Relaxed surfaces of ZrTi4N5 (I4/m)

Miller indices refer to the conventional cell with roughly a = 6.8 Å, c = 4.3 Å. A slab's termination, or an adsorbate's site, needn't be the most stable one. Unless it was free, the lattice is the bulk crystal's, which may come from another functional.

A (001) slab (25 N, 20 Ti and 5 Zr atoms), relaxed in PBEsol:
50
Lattice="6.7707 0 0 0 6.7707 0 0 0 23.5962" pbc="T T F"
N 3.385 3.385 7.411
Zr 0 0 7.51
N 4.679 0.69 7.47
N 0.69 2.092 7.47
N 6.081 4.679 7.47
N 2.092 6.081 7.47
Ti 2.746 1.36 7.657
Ti 5.411 2.746 7.657
Ti 1.36 4.024 7.657
Ti 4.024 5.411 7.657
N 0 0 9.599
Ti 4.727 0.674 9.652
N 2.69 1.298 9.67
Ti 0.674 2.043 9.652
N 5.473 2.69 9.67
Zr 3.385 3.385 9.663
N 1.298 4.081 9.67
Ti 6.097 4.727 9.652
N 4.081 5.473 9.67
Ti 2.043 6.097 9.652
Zr 0 0 11.798
N 4.686 0.696 11.798
Ti 2.718 1.327 11.798
N 0.696 2.085 11.798
Ti 5.443 2.718 11.798
N 3.385 3.385 11.798
Ti 1.327 4.053 11.798
N 6.075 4.686 11.798
Ti 4.053 5.443 11.798
N 2.085 6.075 11.798
Ti 4.727 0.674 13.945
N 2.69 1.298 13.926
Ti 0.674 2.043 13.945
N 5.473 2.69 13.926
Zr 3.385 3.385 13.934
N 1.298 4.081 13.926
Ti 6.097 4.727 13.945
N 4.081 5.473 13.926
Ti 2.043 6.097 13.945
N 0 0 13.997
Ti 2.746 1.36 15.939
Ti 5.411 2.746 15.939
Ti 1.36 4.024 15.939
Ti 4.024 5.411 15.939
Zr 0 0 16.087
N 4.679 0.69 16.126
N 0.69 2.092 16.126
N 6.081 4.679 16.126
N 2.092 6.081 16.126
N 3.385 3.385 16.185

A (310) slab (25 N, 20 Ti and 5 Zr atoms), relaxed in PBEsol:
50
Lattice="4.2981 0 0 2.1491 10.7054 0 0 0 23.6794" pbc="T T F"
N 2.149 2.062 7.511
N 4.298 4.281 7.463
N 2.149 6.508 7.513
N 2.149 10.694 7.479
Zr 2.149 4.284 7.564
N 4.298 8.565 7.558
Ti 4.298 2.078 7.691
Ti 4.298 6.509 7.692
Ti 2.149 8.566 7.722
Ti 4.298 10.677 7.703
N 4.298 6.428 9.647
Ti 2.149 2.16 9.694
N 4.298 2.196 9.692
N 2.149 4.283 9.684
Ti 4.298 4.274 9.678
Ti 2.149 6.425 9.682
N 2.149 8.5 9.731
Ti 4.298 8.557 9.715
Zr 2.149 10.698 9.734
N 4.298 10.704 9.729
N 2.149 2.145 11.759
Ti 4.298 2.164 11.804
N 4.298 4.226 11.812
Ti 2.149 4.27 11.79
N 2.149 6.423 11.84
Zr 4.298 6.423 11.84
Ti 2.149 8.576 11.89
N 4.298 8.621 11.868
N 2.149 10.701 11.92
Ti 4.298 10.682 11.876
Zr 2.149 2.149 13.945
N 4.298 2.143 13.95
N 2.149 4.346 13.948
Ti 4.298 4.289 13.964
Ti 2.149 6.422 13.997
N 4.298 6.419 14.032
N 2.149 8.564 13.996
Ti 4.298 8.572 14.001
Ti 2.149 10.686 13.985
N 4.298 10.65 13.987
Ti 2.149 0.063 15.989
Ti 4.298 2.17 15.977
Ti 2.149 4.281 15.957
Ti 4.298 6.338 15.987
N 4.298 4.281 16.121
Zr 2.149 8.563 16.115
N 4.298 0.079 16.168
N 2.149 2.152 16.2
N 2.149 6.338 16.167
N 4.298 8.565 16.217
